Relaxed structures: amorphous SiO2/HfO2 with an oxide layer of 75% Gd and 25% Ti

Each slab has the added oxide between SiO2 below and HfO2 above. Learned potentials melted, quenched and relaxed it. DFT then relaxed only its middle, for up to 12 steps.

A slab (Gd6Hf24O109Si24Ti2), relaxed in r2SCAN:
165
Lattice="10.5 0 0 0 10.5 0 0 0 29" pbc="T T F"
O 4.976 3.59 5.351
O 7.311 4.863 5.402
O 5.118 6.359 5.411
O 6.064 8.851 5.463
O 5.819 0.955 5.552
O 8.28 0.032 5.683
O 0.345 1.408 5.729
O 8.697 2.614 5.657
O 3.318 1.573 5.829
Si 5.746 4.946 5.867
Si 4.845 2.131 6.103
Si 5.002 7.804 6.141
O 3.46 8.271 6.066
Si 6.719 10.214 6.088
Si 9.296 1.217 6.233
Si 8.514 4.124 6.214
O 9.864 5.05 6.16
Si 1.825 1.175 6.407
O 1.703 10.051 6.412
O 1.164 7.209 6.618
Si 2.095 8.552 6.893
Si 0.31 5.913 7.192
O 5.679 4.941 7.5
O 5.481 2.404 7.613
O 1.847 2.175 7.695
O 7.958 3.794 7.711
O 5.318 7.782 7.74
O 6.62 9.999 7.725
O 9.252 0.925 7.862
O 1.253 4.799 7.924
Si 6.4 3.652 8.184
O 9.771 6.56 8.217
O 2.117 8.838 8.491
Si 1.799 3.466 8.673
Si 5.643 9.071 8.674
O 8.858 8.914 8.891
O 4.357 10.012 8.992
Si 8.892 0.032 9.165
Si 9.152 7.418 9.424
O 3.184 3.52 9.598
O 6.279 3.844 9.711
Si 2.931 9.639 9.657
O 0.786 2.803 9.865
O 7.798 6.702 9.89
O 7.678 0.757 10.046
O 10.201 0.27 10.085
O 2.246 0.536 10.097
O 6.146 8.499 10.069
Si 0.874 1.294 10.489
O 10.111 7.63 10.727
O 3.137 8.731 10.983
Si 6.74 7.291 11.081
Si 3.494 3.625 11.233
Si 6.487 4.152 11.241
Si 7.425 1.394 11.544
O 3.061 5.181 11.464
O 7.612 3.03 11.652
O 6.572 5.69 11.661
O 5.07 3.543 11.812
O 7.833 8.224 11.996
O 0.621 1.27 12.131
O 5.359 7.762 12.203
Si 9.467 7.899 12.205
O 6.057 0.981 12.303
O 2.846 2.678 12.368
Si 3.796 8.25 12.377
O 8.501 0.621 12.501
Si 10.025 0.351 12.95
O 10.184 9.243 12.87
Si 2.777 5.561 13.005
O 9.605 6.621 13.099
O 2.767 7.185 13.069
Gd 6.327 9.538 13.424
O 4.002 9.393 13.521
O 1.427 4.869 13.567
O 4 5.034 13.962
Gd 5.415 2.571 14.104
Gd 1.506 2.649 14.2
O 10.228 1.025 14.411
O 7.484 2.634 14.41
O 7.567 8.275 14.73
Gd 10.331 5.766 14.855
O 5.422 0.366 15.342
O 10.235 3.567 15.436
Hf 8.856 2.086 15.603
Gd 3.577 9.391 15.744
Hf 3.642 5.238 15.912
O 10.142 7.732 15.86
O 8.155 0.163 15.975
O 2.581 3.503 15.957
O 5.468 3.888 15.975
Ti 8.607 8.817 16
O 1.913 0.315 16.184
O 1.744 6.078 16.241
O 4.571 7.238 16.153
Hf 6.416 0.391 17.202
O 7.562 2.355 17.22
O 7.304 8.651 17.386
O 10.184 1.84 17.569
Gd 0.811 3.964 17.584
O 7.003 5.545 17.628
O 9.745 5.634 17.556
Ti 6.13 3.772 17.71
Hf 0.575 7.272 17.718
O 4.862 9.427 17.664
Hf 0.869 0.14 17.845
O 5.16 1.942 17.795
O 4.534 5.305 17.781
Hf 5.783 7.177 17.786
O 9.911 9.182 17.757
O 2.063 8.721 17.971
O 1.704 5.975 18.787
O 7.58 0.305 18.945
O 2.483 3.454 18.937
O 2.414 0.516 19.069
Hf 8.801 2.058 19.162
Hf 8.508 5.519 19.17
Hf 3.6 9.254 19.235
Hf 3.829 2.004 19.276
O 7.513 3.715 19.251
Hf 8.55 8.983 19.272
Hf 3.368 5.238 19.364
O 4.505 7.324 19.484
O 7.392 7.281 19.454
O 10.016 3.753 19.627
O 9.998 7.354 19.607
O 10.065 0.325 19.735
O 4.888 3.743 19.75
O 4.819 0.256 19.827
O 3.62 2.032 21.348
O 8.871 2.028 21.347
O 3.622 5.525 21.343
O 8.869 5.53 21.343
O 3.619 9.041 21.34
O 8.868 9.04 21.339
O 0.895 2.03 21.546
O 6.145 2.026 21.537
O 0.892 5.527 21.54
O 6.143 5.523 21.544
O 0.893 9.031 21.536
O 6.142 9.026 21.54
Hf 5.026 0.277 21.829
Hf 10.276 0.28 21.831
Hf 5.027 3.773 21.834
Hf 10.279 3.776 21.834
Hf 5.032 7.275 21.83
Hf 10.28 7.28 21.827
Hf 2.363 2.028 22.934
Hf 7.61 2.024 22.929
Hf 2.365 5.527 22.925
Hf 7.615 5.524 22.928
Hf 2.364 9.031 22.924
Hf 7.615 9.028 22.925
O 3.653 0.28 23.302
O 8.902 0.276 23.304
O 3.655 3.779 23.306
O 8.902 3.779 23.303
O 1.218 7.279 23.349
O 3.656 7.28 23.296
O 8.907 7.281 23.296
O 1.211 0.277 23.358
O 6.459 0.277 23.355
O 1.214 3.781 23.36
O 6.462 3.772 23.359
O 6.468 7.275 23.355

A slab (Gd6Hf24O109Si24Ti2), relaxed in r2SCAN:
165
Lattice="10.5 0 0 0 10.5 0 0 0 30" pbc="T T F"
O 4.485 0.013 5.275
O 4.401 7.62 5.338
O 4.502 2.638 5.821
O 2.312 8.982 5.915
Si 3.951 9.093 5.874
O 3.802 5.15 6.017
Si 5.057 1.201 6.272
O 6.688 1.162 6.437
O 2.048 3.235 6.649
Si 4.222 6.594 6.618
Si 3.596 3.694 6.665
O 0.42 6.954 7.052
Si 1.615 8.083 7.124
O 8.996 0.065 7.324
O 10.227 4.294 7.274
O 4.698 9.013 7.337
O 5.656 6.439 7.361
O 2.917 7.122 7.533
O 8.428 6.353 7.55
Si 0.862 3.185 7.749
Si 7.608 0.792 7.753
O 4.47 0.941 7.789
Si 9.959 5.845 7.791
O 0.477 1.61 7.932
O 0.916 9.347 7.925
Si 10.395 0.1 8.186
O 4.059 3.789 8.213
Si 6.963 6.134 8.253
O 6.933 4.547 8.543
Si 5.059 10.08 8.485
O 8.03 2.126 8.624
O 6.671 10.283 8.652
O 1.39 3.783 9.176
O 10.252 5.81 9.386
Si 7.337 3.303 9.465
Si 4.355 3.094 9.626
O 6.881 6.934 9.642
O 9.952 10.416 9.745
O 4.221 9.764 9.818
O 3.574 1.756 9.986
O 5.916 2.731 10.03
Si 0.92 5.035 10.203
O 2.013 6.179 10.608
O 8.378 3.564 10.682
O 3.891 4.195 10.69
O 7.926 9.04 10.68
Si 3.583 0.371 10.838
Si 9.012 10.141 11.027
Si 7.236 7.633 11.067
O 2.008 0.323 11.235
O 8.18 1.042 11.357
O 0.027 2.054 11.498
Si 8.991 2.464 11.738
O 0.385 4.587 11.705
O 8.406 6.822 11.901
Si 2.454 6.712 12.096
O 6.008 7.739 12.053
O 4.485 0.407 12.158
Si 1.4 1.514 12.16
Si 3.571 3.878 12.233
O 3.11 8.114 12.263
O 2.407 2.763 12.368
O 9.833 9.716 12.365
Gd 6.262 1.676 12.801
O 3.281 5.397 12.768
O 4.862 3.512 13.091
O 1.145 6.618 13.148
O 8.465 2.757 13.208
Si 0.401 5.16 13.248
O 6.854 5.249 13.442
Si 8.087 6.313 13.394
Gd 4.853 8.898 13.466
O 1.03 0.824 13.584
O 9.38 5.33 13.782
Si 10.421 10.055 13.837
O 6.494 10.343 13.822
Ti 5.082 5.305 14.272
O 1.13 4.351 14.434
O 4.32 6.88 14.593
O 0.839 8.987 14.614
O 8.022 7.27 14.692
O 9.462 0.205 14.934
O 6.397 2.35 14.971
Gd 8.005 3.874 15.201
O 3.111 2.037 15.288
Gd 2.171 7.393 15.483
O 3.446 9.264 15.475
O 4.114 4.325 15.566
Gd 7.427 0.173 15.749
Gd 1.845 0.324 15.821
O 6.217 5.435 15.827
Hf 2.101 3.681 16.08
O 6.222 8.669 16.218
Hf 4.854 2.323 16.259
Hf 7.23 7.011 16.557
O 0.689 2.424 16.684
O 8.365 2.306 16.856
O 5.611 0.68 16.985
O 2.415 5.496 17.02
O 8.553 5.055 17.134
Hf 4.564 9.396 17.232
O 0.944 7.68 17.405
O 0.51 0.007 17.567
Ti 9.867 1.476 17.646
O 3.447 3.12 17.649
O 5.924 3.582 17.598
Hf 4.507 5.127 17.588
O 3.162 0.304 17.695
O 3.719 7.596 17.812
O 8.657 7.633 17.886
O 8.463 10.383 17.868
O 6.077 6.371 18.254
Hf 10.119 8.983 18.389
Hf 7.609 3.179 18.582
Hf 9.22 5.901 18.844
Hf 2.131 6.926 18.937
O 5.643 9.169 18.914
Hf 3.118 1.627 19.206
O 9.702 2.272 19.253
O 3.777 5.477 19.462
O 0.583 5.607 19.48
O 6.937 1.699 19.698
Hf 7.27 10.154 19.679
O 8.152 4.594 19.799
O 0.974 8.364 19.841
O 1.888 3.197 19.876
Hf 5.362 7.304 19.922
O 4.546 2.9 20.079
O 9.244 9.755 20.079
O 1.659 0.684 20.33
O 4.248 0.524 20.488
O 9.287 7.052 20.615
O 6.976 8.354 20.628
O 3.54 7.695 20.76
Hf 0.52 2.222 21.076
Hf 3.261 4.041 21.172
Hf 5.792 2.11 21.506
O 6.147 6.211 21.483
Hf 0.13 5.77 21.618
Hf 0.025 9.188 21.585
O 6.69 0.154 21.69
O 2.146 5.525 21.835
Hf 3.049 0.434 22.07
O 10.239 3.858 22.116
O 10.197 0.691 22.213
O 2.297 2.362 22.242
Hf 7.911 7.477 22.151
O 4.931 3.986 22.344
O 7.719 2.565 22.408
O 1.764 9.489 22.373
O 0.677 7.4 22.621
Hf 2.768 7.558 22.625
O 8.854 9.156 22.769
O 4.765 1.176 22.894
O 8.975 5.899 22.858
Hf 8.487 0.815 23.328
O 3.885 9.29 23.326
Hf 5.805 9.741 23.307
Hf 5.572 5.699 23.367
Hf 8.611 3.942 23.542
O 6.37 7.769 23.477
O 3.818 6.43 23.869
O 6.957 4.7 24.341
O 9.21 2.286 24.447
O 7.045 0.122 24.498

A slab (Gd6Hf24O109Si24Ti2), relaxed in r2SCAN:
165
Lattice="10.5 0 0 0 10.5 0 0 0 29" pbc="T T F"
O 0.985 2.749 5.098
O 1.237 5.369 5.225
O 4.037 5.784 5.296
O 2.299 7.861 5.45
O 2.121 0.061 5.472
O 10.129 0.573 5.473
O 9.185 4.072 5.681
Si 1.067 1.28 5.807
Si 0.334 4.105 5.795
O 6.572 4.59 5.784
Si 2.515 6.272 5.773
O 6.233 7.219 5.844
O 8.583 8.67 5.777
O 7.373 2.01 5.86
Si 5.492 5.781 6.11
Si 7.741 3.559 6.312
Si 1.964 9.177 6.347
O 6.373 9.893 6.317
Si 9.562 9.841 6.386
Si 7.108 8.425 6.476
Si 7.122 0.737 6.875
O 0.416 9.106 6.897
O 8.574 0.166 7.402
O 1.441 1.63 7.376
O 0.587 4.054 7.396
O 2.531 6.176 7.391
O 5.068 5.57 7.67
O 2.905 9.26 7.673
O 3.155 3.699 7.941
O 7.752 3.458 7.967
O 7.347 8.009 8.036
O 6.284 1.317 8.132
Si 1.657 3.068 8.113
Si 3.575 5.255 8.225
Si 7.057 2.429 9.039
Si 2.301 9.201 9.198
O 1.473 7.793 9.343
Si 7.767 7.542 9.569
O 9.362 7.93 9.596
O 1.357 10.415 9.629
O 1.214 3.146 9.691
O 3.453 5.591 9.766
O 8.257 2.004 10.023
O 5.984 3.24 9.959
O 7.591 6.029 10.06
Si 0.218 7.375 10.237
O 3.605 8.936 10.171
O 0.174 5.733 10.327
Gd 10.352 1.283 10.473
O 7.065 8.559 10.673
Si 0.765 4.318 10.866
Gd 7.941 4.241 11.333
O 4.165 1.744 11.418
Si 5.211 2.922 11.423
Si 3.465 5.386 11.364
O 10.091 3.463 11.53
O 0.396 8.072 11.713
Si 3.718 8.456 11.697
O 4.69 4.452 11.778
O 2.067 4.65 11.752
O 3.565 6.88 11.979
O 0.396 0.308 12.274
Si 6.729 8.661 12.258
O 6.5 2.74 12.396
O 5.095 9.032 12.362
Si 0.91 9.337 12.584
O 2.575 9.297 12.553
O 6.964 7.216 12.965
O 7.497 9.779 13.116
Gd 3.951 0.682 13.38
O 7.792 4.79 13.476
Si 7.859 6.308 13.98
O 9.4 6.884 14.01
O 4.031 2.733 14.101
O 0.5 9.103 14.149
Gd 6.378 2.897 14.643
O 5.685 0.656 14.708
Si 10.019 8.05 14.948
Ti 7.405 10.275 14.978
O 2.345 5.255 15.131
O 8.069 1.357 15.367
O 3.169 0.02 15.453
O 7.293 6.432 15.508
O 8.819 8.939 15.556
Hf 3.219 3.539 15.695
O 5.197 4.698 15.693
O 0.528 7.536 16.099
Gd 1.048 0.279 16.168
O 1.575 2.4 16.192
Si 6.49 5.315 16.433
O 6.41 9.471 16.423
O 7.462 3.97 16.516
Ti 1.467 5.898 16.531
Hf 4.79 0.205 16.663
O 4.54 2.258 16.701
O 0.338 4.651 17.048
O 2.999 4.323 17.746
Gd 7.909 8.164 17.668
O 6.322 6.222 17.777
O 9.792 1.623 17.89
O 1.974 9.816 17.856
O 6.372 1.252 17.958
Hf 7.903 2.668 18.045
O 2.256 6.855 17.979
O 9.807 9.532 17.957
Hf 0.814 3.035 18.222
O 9.68 6.931 18.264
O 2.569 1.915 18.529
Hf 0.773 8.23 18.531
O 4.489 10.068 18.628
Hf 4.403 2.911 18.669
O 6.337 3.73 18.906
O 9.161 3.878 18.958
O 7.669 9.453 19.46
Hf 2.527 0.275 19.599
Hf 9.652 0.27 19.584
Hf 2.69 5.631 19.596
Hf 6.192 0.216 19.666
O 1.069 4.402 19.693
Hf 5.975 5.58 19.718
Hf 9.739 5.581 19.7
O 7.92 1.522 20.019
O 4.226 4.369 20.003
O 0.737 1.558 20.07
O 7.826 6.425 20.118
O 4.404 6.845 20.1
O 0.843 9.544 20.064
O 4.459 1.526 20.181
O 0.933 6.878 20.166
O 2.616 0.372 21.769
O 6.125 0.375 21.767
O 9.626 0.375 21.762
O 2.614 5.624 21.771
O 6.123 5.629 21.767
O 9.62 5.628 21.773
O 2.619 2.896 21.969
O 6.121 2.9 21.959
O 9.62 2.902 21.961
O 2.629 8.149 21.966
O 9.631 8.15 21.965
O 6.128 8.152 21.957
Hf 7.873 1.784 22.248
Hf 0.867 1.782 22.252
Hf 4.371 1.784 22.254
Hf 0.877 7.032 22.259
Hf 4.378 7.035 22.253
Hf 7.877 7.035 22.253
Hf 6.122 4.369 23.348
Hf 6.13 9.617 23.349
Hf 9.63 9.62 23.35
Hf 2.619 4.367 23.354
Hf 9.62 4.368 23.354
Hf 2.629 9.618 23.354
O 0.872 0.406 23.724
O 4.374 0.409 23.722
O 7.882 0.409 23.718
O 0.872 5.657 23.731
O 4.37 5.659 23.72
O 7.869 5.661 23.726
O 0.866 3.215 23.781
O 4.373 3.22 23.779
O 7.869 3.218 23.777
O 0.882 8.465 23.786
O 4.384 8.467 23.781
O 7.877 8.468 23.779

A slab (Gd6Hf24O109Si24Ti2), relaxed in r2SCAN:
165
Lattice="10.5 0 0 0 10.5 0 0 0 29" pbc="T T F"
O 5.09 1.649 5.208
O 2.459 2.173 5.223
O 3.092 10.142 5.19
O 7.808 2.2 5.473
O 2.63 7.328 5.497
Si 3.602 1.123 5.693
O 6.095 4.151 5.734
O 10.441 2.784 5.788
Si 6.279 2.517 5.925
O 2.141 4.635 5.881
O 0.182 6.115 5.943
O 9.418 0.23 5.951
Si 3.26 8.761 6.04
Si 1.507 3.139 6.12
Si 9.194 1.832 6.249
Si 1.749 6.162 6.273
O 4.846 8.746 6.264
O 8.343 5.433 6.38
O 9.32 8.074 6.508
Si 6.777 5.261 6.725
O 6.265 6.781 6.68
O 7.219 9.412 6.803
Si 9.443 6.507 6.879
Si 8.832 9.543 6.904
Si 6.088 8.315 7.17
O 3.617 1.126 7.324
O 6.202 2.205 7.523
O 2.619 8.9 7.518
O 1.699 2.822 7.715
O 8.988 1.961 7.874
O 1.749 6.509 7.881
O 6.53 4.688 8.225
Si 3.077 2.262 8.351
O 9.324 9.931 8.402
O 4.138 3.494 8.451
O 9.465 6.393 8.511
Si 5.746 3.326 8.601
Si 2.61 7.685 8.593
O 5.972 8.357 8.803
O 3.969 6.852 8.906
Si 9.221 0.903 9.079
O 2.889 1.575 9.767
Si 5.205 7.35 9.824
O 0.062 1.294 9.931
O 2.199 8.383 9.998
O 5.997 2.762 10.081
O 8.043 0.866 10.202
Si 9.437 6.496 10.158
O 5.972 6.077 10.369
O 8.88 7.992 10.606
O 8.398 5.379 10.777
O 0.347 6.433 10.955
O 4.612 8.148 11.096
Si 3.091 1.266 11.294
Si 3.089 8.639 11.345
Si 0.196 0.943 11.508
Si 6.976 5.63 11.571
O 3.334 10.23 11.588
Si 5.778 2.783 11.673
O 0.076 9.831 11.673
Si 7.997 0.838 11.831
Si 9.293 8.8 11.945
O 4.197 2.273 11.984
O 1.632 1.553 12.061
O 6.25 4.238 12.178
O 9.416 1.539 12.338
O 6.699 1.624 12.348
O 8.044 9.795 12.362
O 2.428 7.926 12.625
O 7.096 6.745 12.67
Ti 0.842 6.652 12.784
O 0.726 5.01 13.223
O 9.787 7.87 13.188
Gd 2.734 2.158 14.209
O 2.958 4.253 14.281
O 3.62 0.047 14.618
Gd 6.659 7.577 14.603
O 1.323 6.931 14.811
O 4.675 6.954 14.849
Gd 3.051 8.371 14.99
O 4.753 2.385 15.24
O 0.915 2.787 15.214
O 6.969 5.314 15.235
Hf 1.224 4.808 15.301
O 9.653 5.356 15.339
Gd 4.739 4.758 15.502
Gd 10.055 8.12 15.609
O 6.06 9.786 15.596
O 8.78 9.992 15.745
Ti 4.804 0.677 15.874
Si 8.306 4.717 15.922
O 1.202 9.755 15.864
Gd 9.906 1.35 15.992
O 8.263 3.049 16.075
O 7.991 7.624 16.419
O 2.859 5.338 16.587
Hf 7.363 9.815 17.194
O 3.542 0.57 17.293
O 3.106 8.188 17.461
O 6.024 1.115 17.58
O 5.643 4.207 17.591
O 0.576 5.02 17.55
O 8.184 4.988 17.587
O 0.72 1.15 17.738
O 0.57 7.994 17.688
O 5.912 8.209 17.789
Hf 1.88 9.947 17.797
O 8.522 0.978 17.938
Hf 7.216 2.813 17.979
Hf 2.054 6.456 17.989
Hf 7.398 6.829 18.257
O 8.335 8.724 18.677
Hf 4.576 0.998 19.207
O 3.611 2.782 19.247
O 8.791 3.069 19.208
Hf 10.021 4.686 19.202
O 3.594 6.222 19.224
Hf 10.064 1.41 19.318
Hf 4.646 4.407 19.317
Hf 4.593 8.218 19.253
Hf 10.037 8.075 19.396
O 3.313 9.865 19.444
O 8.889 6.388 19.535
O 0.533 9.921 19.64
O 6.144 2.867 19.747
O 6.067 6.408 19.728
O 0.694 2.997 19.788
O 0.888 6.411 19.764
O 5.868 9.909 19.769
O 4.866 1.151 21.399
O 10.117 1.156 21.387
O 4.862 4.646 21.401
O 10.112 4.652 21.388
O 4.863 8.142 21.401
O 10.114 8.153 21.389
O 7.394 1.149 21.593
O 2.146 1.151 21.583
O 7.389 4.646 21.601
O 2.142 4.655 21.585
O 7.392 8.148 21.596
O 2.143 8.153 21.585
Hf 1.028 2.902 21.867
Hf 6.277 2.896 21.888
Hf 1.027 6.403 21.869
Hf 6.277 6.397 21.887
Hf 1.029 9.903 21.869
Hf 6.281 9.898 21.883
Hf 3.612 1.149 22.98
Hf 8.87 1.15 22.978
Hf 8.869 4.647 22.98
Hf 3.611 4.65 22.982
Hf 3.611 8.149 22.982
Hf 8.867 8.149 22.979
O 10.165 2.902 23.345
O 10.163 6.4 23.346
O 10.163 9.905 23.344
O 2.465 2.902 23.396
O 4.907 2.896 23.36
O 7.722 2.896 23.413
O 2.465 6.404 23.401
O 4.908 6.395 23.36
O 7.723 6.4 23.409
O 2.464 9.901 23.404
O 4.907 9.899 23.35
O 7.721 9.901 23.409

A slab (Gd6Hf24O109Si24Ti2), relaxed in r2SCAN:
165
Lattice="10.5 0 0 0 10.5 0 0 0 29" pbc="T T F"
O 4.387 8.602 5.162
O 2.157 7.042 5.302
O 7.006 9.18 5.327
O 1.742 9.541 5.38
O 4.971 0.527 5.572
O 9.665 8.575 5.589
Si 2.89 8.423 5.737
Si 5.517 9.542 5.879
O 5.868 2.868 6.016
O 2.182 4.626 6.042
O 10.315 5.756 5.982
O 10.125 0.453 6.11
O 7.888 6.806 6.086
O 8.047 4.34 6.186
Si 8.16 8.385 6.161
Si 0.329 9.527 6.199
O 3.144 2.26 6.325
Si 1.388 6 6.279
Si 4.702 1.822 6.483
O 0.4 2.81 6.5
Si 8.85 5.644 6.65
Si 1.938 3.24 6.804
Si 7.188 3.207 6.908
Si 9.874 1.693 7.081
O 8.286 2.009 7.064
O 3.113 8.473 7.354
O 5.635 9.435 7.492
O 0.643 9.047 7.737
O 1.496 6.551 7.811
O 8.072 8.752 7.755
O 4.987 1.571 8.076
O 8.966 5.626 8.274
Si 1.843 8.073 8.278
O 1.97 3.516 8.389
O 6.578 3.609 8.378
O 10.328 1.296 8.566
Si 6.776 9.222 8.619
Si 5.54 2.625 9.206
O 6.214 7.991 9.589
Si 2.651 3.183 9.815
O 4.241 3.433 9.763
Si 8.854 5.764 9.906
O 2.121 8.226 9.854
O 7.564 9.886 9.908
Si 0.563 1.299 9.998
O 2.177 1.635 9.982
O 6.142 1.754 10.436
O 8.696 7.345 10.351
O 10.228 5.176 10.515
O 7.678 4.915 10.617
O 0.511 10.306 10.573
Si 7.509 8.389 10.671
O 10.345 2.491 10.842
O 1.974 4.045 11.022
Si 1.555 9.188 11.12
Si 0.351 3.954 11.356
Gd 4.616 7.873 11.421
O 5.573 6.039 11.641
O 3.011 9.859 11.552
Si 6.729 4.995 11.973
Si 6.143 1.972 12.069
O 6.855 8.462 12.11
O 6.008 3.563 12.213
O 0.89 8.382 12.27
O 4.857 1.238 12.849
O 7.275 1.345 13.017
O 0.122 4.079 12.96
O 3.38 7.163 12.965
Ti 3.131 0.506 13.062
O 2.084 1.934 13.07
O 7.639 5.293 13.293
O 9.607 6.959 13.813
Hf 1.878 3.648 14.132
Gd 7.57 7.856 14.202
Si 3.98 6.478 14.275
O 2.71 9.808 14.318
Gd 0.84 8.109 14.409
O 3.385 4.947 14.481
Hf 9.339 5.126 14.532
O 5.556 6.56 14.58
Hf 6.232 0.94 14.73
O 5.787 9.484 14.655
O 9.516 9.456 14.805
O 0.821 5.18 15.146
O 5.759 2.803 15.395
O 3.224 7.289 15.509
O 8.421 3.735 15.703
O 1.992 2.858 15.825
O 4.37 0.823 15.897
Gd 6.461 4.9 15.913
O 8.189 6.399 15.858
O 7.86 0.678 15.964
Hf 4.061 9.367 15.952
Si 9.356 10.408 16.089
O 10.26 1.2 16.382
Hf 2.284 5.572 16.578
O 0.749 7.286 16.804
Hf 4.733 2.428 17.179
O 4.107 4.675 17.221
O 2.43 9.346 17.168
O 5.369 8.703 17.328
Hf 8.066 2.218 17.448
O 9.365 9.433 17.408
Hf 1.063 2.266 17.651
O 6.58 3.6 17.751
O 6.08 1.214 17.899
Gd 8.776 7.279 17.903
Si 1.632 8.148 17.913
O 9.771 3.158 18.011
O 1.53 4.506 17.985
O 2.787 6.962 18.18
O 3.038 2.359 18.256
O 6.647 6.245 18.313
Hf 4.799 7.184 18.567
O 0.779 0.804 18.914
O 8.406 0.879 18.965
O 9.774 5.854 19.095
O 0.777 8.489 19.248
Gd 6.47 10.035 19.274
Hf 3.073 4.127 19.382
Hf 9.892 10.089 19.413
Hf 6.329 4.565 19.512
Ti 9.97 4.213 19.573
O 4.86 3.161 19.845
O 4.537 5.598 19.754
O 8.247 8.637 19.751
O 8.163 3.613 19.934
O 4.902 8.478 19.939
O 1.195 3.34 19.988
O 2.969 4.477 21.547
O 6.471 4.473 21.547
O 9.968 4.476 21.546
O 2.976 9.722 21.543
O 6.47 9.726 21.545
O 9.977 9.727 21.542
O 2.972 1.949 21.733
O 6.467 1.948 21.738
O 9.969 1.951 21.74
O 2.97 7.197 21.743
O 6.474 7.195 21.735
O 9.966 7.199 21.741
Hf 1.22 3.066 22.026
Hf 4.719 3.068 22.028
Hf 8.218 3.066 22.028
Hf 1.219 8.313 22.026
Hf 4.723 8.314 22.027
Hf 8.219 8.316 22.026
Hf 2.972 0.478 23.124
Hf 6.469 0.48 23.129
Hf 9.971 0.478 23.126
Hf 2.967 5.728 23.133
Hf 6.47 5.729 23.13
Hf 9.965 5.728 23.131
O 1.224 1.624 23.549
O 1.217 4.432 23.502
O 4.716 4.436 23.503
O 8.217 4.436 23.502
O 1.224 9.682 23.497
O 4.723 9.685 23.499
O 8.224 9.689 23.494
O 4.717 1.629 23.556
O 8.218 1.629 23.555
O 1.213 6.874 23.555
O 4.722 6.877 23.554
O 8.216 6.88 23.561
